Relaxed structures from a DFT study of Ru(EtCp) adsorbed on Ru(0001)

They can include metastable forms and reference structures, such as a clean host or a free molecule. Learned potentials proposed many of the starting structures, and made any amorphous part.

A slab (C7H9Ru65), relaxed in rev-vdW-DF2 with the first 32 atoms held:
81
Lattice="10.8425 0 0 -5.4212 9.3898 0 0 0 25" pbc="T T F"
Ru 0 1.565 6
Ru 2.711 1.565 6
Ru 5.421 1.565 6
Ru 8.132 1.565 6
Ru -1.355 3.912 6
Ru 1.355 3.912 6
Ru 4.066 3.912 6
Ru 6.777 3.912 6
Ru -2.711 6.26 6
Ru 0 6.26 6
Ru 2.711 6.26 6
Ru 5.421 6.26 6
Ru -4.066 8.607 6
Ru -1.355 8.607 6
Ru 1.355 8.607 6
Ru 4.066 8.607 6
Ru 1.355 0.783 8.138
Ru 4.066 0.783 8.138
Ru 6.777 0.783 8.138
Ru 9.487 0.783 8.138
Ru 0 3.13 8.138
Ru 2.711 3.13 8.138
Ru 5.421 3.13 8.138
Ru 8.132 3.13 8.138
Ru -1.355 5.477 8.138
Ru 1.355 5.477 8.138
Ru 4.066 5.477 8.138
Ru 6.777 5.477 8.138
Ru -2.711 7.825 8.138
Ru 0 7.825 8.138
Ru 2.711 7.825 8.138
Ru 5.421 7.825 8.138
Ru 0.006 1.564 10.267
Ru 2.719 1.559 10.263
Ru 5.418 1.558 10.261
Ru 8.135 1.563 10.265
Ru -1.349 3.908 10.264
Ru 1.359 3.914 10.263
Ru 4.074 3.908 10.276
Ru 6.781 3.919 10.26
Ru -2.703 6.26 10.284
Ru 0.005 6.257 10.284
Ru 2.71 6.256 10.262
Ru 5.43 6.255 10.264
Ru -4.06 8.604 10.262
Ru -1.351 8.6 10.284
Ru 1.362 8.604 10.265
Ru 4.07 8.602 10.267
Ru 1.354 0.783 12.334
Ru 4.065 0.768 12.34
Ru 6.771 0.786 12.337
Ru 9.493 0.78 12.326
Ru 0.007 3.127 12.336
Ru 8.128 3.134 12.332
Ru -1.356 5.464 12.335
Ru 1.351 5.48 12.343
Ru 6.787 5.481 12.344
Ru -2.715 7.828 12.336
Ru 0.01 7.83 12.335
Ru 2.717 7.818 12.335
Ru 5.419 7.826 12.334
Ru 2.586 3.055 12.375
Ru 5.541 3.062 12.374
Ru 4.068 5.621 12.379
Ru 4.095 3.895 14.136
H 6.601 1.375 15.013
H 4.194 0.673 15.488
H 2.122 2.535 15.926
H 2.122 5.242 15.931
C 6.27 1.024 16.007
C 3 3.174 15.987
C 2.998 4.603 16.006
C 4.358 2.713 16.088
C 5.191 3.876 16.124
C 4.355 5.041 16.067
H 4.695 6.073 16.068
H 1.071 9.339 16.068
C 4.78 1.277 16.204
H 6.277 3.88 16.168
H 6.879 1.541 16.764
H 4.478 0.923 17.209

A slab (C7H9Ru65), relaxed in rev-vdW-DF2 with the first 32 atoms held:
81
Lattice="10.8425 0 0 -5.4212 9.3898 0 0 0 25" pbc="T T F"
Ru 0 1.565 6
Ru 2.711 1.565 6
Ru 5.421 1.565 6
Ru 8.132 1.565 6
Ru -1.355 3.912 6
Ru 1.355 3.912 6
Ru 4.066 3.912 6
Ru 6.777 3.912 6
Ru -2.711 6.26 6
Ru 0 6.26 6
Ru 2.711 6.26 6
Ru 5.421 6.26 6
Ru -4.066 8.607 6
Ru -1.355 8.607 6
Ru 1.355 8.607 6
Ru 4.066 8.607 6
Ru 1.355 0.783 8.138
Ru 4.066 0.783 8.138
Ru 6.777 0.783 8.138
Ru 9.487 0.783 8.138
Ru 0 3.13 8.138
Ru 2.711 3.13 8.138
Ru 5.421 3.13 8.138
Ru 8.132 3.13 8.138
Ru -1.355 5.477 8.138
Ru 1.355 5.477 8.138
Ru 4.066 5.477 8.138
Ru 6.777 5.477 8.138
Ru -2.711 7.825 8.138
Ru 0 7.825 8.138
Ru 2.711 7.825 8.138
Ru 5.421 7.825 8.138
Ru 0.006 1.561 10.274
Ru 2.716 1.569 10.264
Ru 5.428 1.561 10.264
Ru 8.138 1.568 10.262
Ru -1.354 3.907 10.265
Ru 1.368 3.909 10.259
Ru 4.076 3.912 10.285
Ru 6.783 3.909 10.285
Ru -2.704 6.257 10.263
Ru 0.005 6.255 10.267
Ru 2.716 6.257 10.26
Ru 5.427 6.251 10.283
Ru -4.066 8.602 10.269
Ru -1.352 8.605 10.265
Ru 1.364 8.607 10.268
Ru 4.077 8.6 10.258
Ru 4.058 0.785 12.334
Ru 6.782 0.779 12.336
Ru 2.727 3.138 12.339
Ru 5.424 3.118 12.335
Ru 8.134 3.129 12.348
Ru -1.352 5.476 12.336
Ru 1.355 5.477 12.333
Ru 4.059 5.478 12.334
Ru 6.793 5.481 12.333
Ru -2.713 7.831 12.334
Ru 0.004 7.822 12.326
Ru 2.708 7.826 12.332
Ru 5.42 7.811 12.344
Ru 1.473 0.718 12.374
Ru 9.363 0.702 12.386
Ru 0.009 3.279 12.373
Ru -0.034 1.575 14.134
H 5.248 7.438 14.957
H -3.343 8.516 15.502
H 2.361 1.88 15.912
H 0.55 3.896 15.915
C 1.281 1.771 15.987
C 0.328 2.835 15.988
H 6.258 6.433 16.014
C 5.71 7.384 15.961
C 0.58 0.523 16.082
C 10.02 0.832 16.13
C -0.974 2.253 16.084
H 8.925 2.794 16.081
H 9.21 0.111 16.187
C -4.198 8.563 16.199
H 4.893 7.35 16.699
H -3.764 8.488 17.215

A slab (C7H9Ru65), relaxed in rev-vdW-DF2 with the first 32 atoms held:
81
Lattice="10.8425 0 0 -5.4212 9.3898 0 0 0 25" pbc="T T F"
Ru 0 1.565 6
Ru 2.711 1.565 6
Ru 5.421 1.565 6
Ru 8.132 1.565 6
Ru -1.355 3.912 6
Ru 1.355 3.912 6
Ru 4.066 3.912 6
Ru 6.777 3.912 6
Ru -2.711 6.26 6
Ru 0 6.26 6
Ru 2.711 6.26 6
Ru 5.421 6.26 6
Ru -4.066 8.607 6
Ru -1.355 8.607 6
Ru 1.355 8.607 6
Ru 4.066 8.607 6
Ru 1.355 0.783 8.138
Ru 4.066 0.783 8.138
Ru 6.777 0.783 8.138
Ru 9.487 0.783 8.138
Ru 0 3.13 8.138
Ru 2.711 3.13 8.138
Ru 5.421 3.13 8.138
Ru 8.132 3.13 8.138
Ru -1.355 5.477 8.138
Ru 1.355 5.477 8.138
Ru 4.066 5.477 8.138
Ru 6.777 5.477 8.138
Ru -2.711 7.825 8.138
Ru 0 7.825 8.138
Ru 2.711 7.825 8.138
Ru 5.421 7.825 8.138
Ru 0.005 1.563 10.266
Ru 2.718 1.565 10.267
Ru 5.433 1.557 10.257
Ru 8.132 1.56 10.268
Ru -1.349 3.916 10.265
Ru 1.361 3.908 10.264
Ru 4.071 3.917 10.26
Ru 6.782 3.908 10.275
Ru -2.698 6.256 10.259
Ru 0.01 6.26 10.284
Ru 2.717 6.257 10.284
Ru 5.423 6.254 10.265
Ru -4.06 8.602 10.267
Ru -1.35 8.604 10.261
Ru 1.361 8.599 10.284
Ru 4.072 8.604 10.264
Ru 1.359 0.78 12.326
Ru 4.067 0.784 12.335
Ru 6.779 0.766 12.339
Ru 9.482 0.788 12.334
Ru -0.008 3.131 12.334
Ru 2.714 3.129 12.334
Ru -1.339 5.486 12.34
Ru 1.358 5.465 12.335
Ru 4.069 5.475 12.349
Ru -2.713 7.822 12.333
Ru -0.004 7.827 12.336
Ru 2.723 7.831 12.335
Ru 5.426 7.824 12.335
Ru 5.297 3.052 12.381
Ru 8.248 3.065 12.371
Ru 6.785 5.624 12.376
Ru 6.721 3.921 14.136
H 4.363 1.258 15.077
H 6.827 0.7 15.466
H 8.791 2.705 15.921
H -2.247 5.406 15.926
C 7.869 3.279 15.983
C 7.768 4.704 16.004
C 4.749 0.915 16.053
C 6.549 2.721 16.092
C 5.634 3.82 16.126
C 6.384 5.043 16.069
H 5.97 6.047 16.069
H -0.825 9.218 16.104
C 6.227 1.259 16.206
H 4.551 3.744 16.175
H 4.137 1.383 16.84
H 6.583 0.917 17.196

A slab (C7H9Ru65), relaxed in rev-vdW-DF2 with the first 32 atoms held:
81
Lattice="10.8425 0 0 -5.4212 9.3898 0 0 0 25" pbc="T T F"
Ru 0 1.565 6
Ru 2.711 1.565 6
Ru 5.421 1.565 6
Ru 8.132 1.565 6
Ru -1.355 3.912 6
Ru 1.355 3.912 6
Ru 4.066 3.912 6
Ru 6.777 3.912 6
Ru -2.711 6.26 6
Ru 0 6.26 6
Ru 2.711 6.26 6
Ru 5.421 6.26 6
Ru -4.066 8.607 6
Ru -1.355 8.607 6
Ru 1.355 8.607 6
Ru 4.066 8.607 6
Ru 1.355 0.783 8.138
Ru 4.066 0.783 8.138
Ru 6.777 0.783 8.138
Ru 9.487 0.783 8.138
Ru 0 3.13 8.138
Ru 2.711 3.13 8.138
Ru 5.421 3.13 8.138
Ru 8.132 3.13 8.138
Ru -1.355 5.477 8.138
Ru 1.355 5.477 8.138
Ru 4.066 5.477 8.138
Ru 6.777 5.477 8.138
Ru -2.711 7.825 8.138
Ru 0 7.825 8.138
Ru 2.711 7.825 8.138
Ru 5.421 7.825 8.138
Ru 0.006 1.561 10.274
Ru 2.716 1.569 10.264
Ru 5.427 1.561 10.264
Ru 8.137 1.568 10.261
Ru -1.355 3.907 10.265
Ru 1.368 3.908 10.259
Ru 4.077 3.913 10.284
Ru 6.783 3.909 10.285
Ru -2.704 6.257 10.264
Ru 0.005 6.254 10.267
Ru 2.716 6.257 10.261
Ru 5.427 6.252 10.285
Ru -4.067 8.602 10.266
Ru -1.351 8.606 10.266
Ru 1.363 8.607 10.267
Ru 4.077 8.599 10.258
Ru 4.058 0.783 12.334
Ru 6.781 0.78 12.336
Ru 2.727 3.14 12.338
Ru 5.424 3.117 12.335
Ru 8.134 3.129 12.348
Ru -1.35 5.475 12.335
Ru 1.354 5.476 12.333
Ru 4.061 5.48 12.336
Ru 6.789 5.483 12.335
Ru -2.716 7.829 12.334
Ru 0.004 7.822 12.327
Ru 2.71 7.825 12.334
Ru 5.422 7.811 12.343
Ru 1.472 0.717 12.371
Ru 9.36 0.702 12.381
Ru 0.008 3.278 12.375
Ru -0.032 1.564 14.131
H 3.052 2.831 15.447
H 3.251 1.077 15.473
C 0.575 0.511 16.046
C 1.293 1.751 15.991
C 2.78 1.92 16.008
C 0.316 2.802 16.007
H 0.535 3.866 15.961
H -4.393 8.911 16.027
H 9.213 0.061 16.14
C 10.015 0.794 16.105
C -0.985 2.214 16.09
H 8.913 2.752 16.095
C 3.328 2.007 17.439
H 4.419 2.139 17.424
H 3.101 1.092 18.006
H 2.888 2.857 17.98

A slab (C7H9Ru65), relaxed in rev-vdW-DF2 with the first 32 atoms held:
81
Lattice="10.8425 0 0 -5.4212 9.3898 0 0 0 25" pbc="T T F"
Ru 0 1.565 6
Ru 2.711 1.565 6
Ru 5.421 1.565 6
Ru 8.132 1.565 6
Ru -1.355 3.912 6
Ru 1.355 3.912 6
Ru 4.066 3.912 6
Ru 6.777 3.912 6
Ru -2.711 6.26 6
Ru 0 6.26 6
Ru 2.711 6.26 6
Ru 5.421 6.26 6
Ru -4.066 8.607 6
Ru -1.355 8.607 6
Ru 1.355 8.607 6
Ru 4.066 8.607 6
Ru 1.355 0.783 8.138
Ru 4.066 0.783 8.138
Ru 6.777 0.783 8.138
Ru 9.487 0.783 8.138
Ru 0 3.13 8.138
Ru 2.711 3.13 8.138
Ru 5.421 3.13 8.138
Ru 8.132 3.13 8.138
Ru -1.355 5.477 8.138
Ru 1.355 5.477 8.138
Ru 4.066 5.477 8.138
Ru 6.777 5.477 8.138
Ru -2.711 7.825 8.138
Ru 0 7.825 8.138
Ru 2.711 7.825 8.138
Ru 5.421 7.825 8.138
Ru 0.011 1.557 10.258
Ru 2.71 1.559 10.266
Ru 5.427 1.562 10.265
Ru 8.14 1.564 10.268
Ru -1.349 3.915 10.264
Ru 1.361 3.909 10.273
Ru 4.072 3.916 10.265
Ru 6.783 3.909 10.264
Ru -2.705 6.257 10.284
Ru 0.001 6.254 10.264
Ru 2.723 6.256 10.257
Ru 5.432 6.26 10.285
Ru -4.06 8.599 10.285
Ru -1.349 8.605 10.264
Ru 1.361 8.602 10.267
Ru 4.072 8.605 10.261
Ru 1.356 0.767 12.341
Ru 4.061 0.787 12.333
Ru 6.782 0.78 12.327
Ru 9.488 0.785 12.334
Ru 5.415 3.133 12.333
Ru 8.136 3.127 12.336
Ru -1.353 5.477 12.349
Ru 4.08 5.485 12.34
Ru 6.779 5.464 12.335
Ru -2.697 7.83 12.335
Ru 0.005 7.823 12.335
Ru 2.709 7.823 12.333
Ru 5.416 7.828 12.336
Ru -0.124 3.049 12.384
Ru 2.826 3.064 12.364
Ru 1.364 5.627 12.377
Ru 1.322 3.93 14.131
H 4.396 2.615 15.438
H 3.288 1.246 15.532
H 3.387 5.153 15.93
C 3.565 2.192 16.027
C 2.402 3.134 15.988
C 2.472 4.567 16.001
H 0.618 1.768 16.078
C 1.012 2.783 16.077
C 0.239 3.982 16.119
C 1.146 5.092 16.065
H 0.872 6.143 16.066
H -0.845 4.043 16.16
H 4.892 1.237 17.462
C 4.03 1.919 17.464
H 4.332 2.85 17.966
H 3.229 1.459 18.061
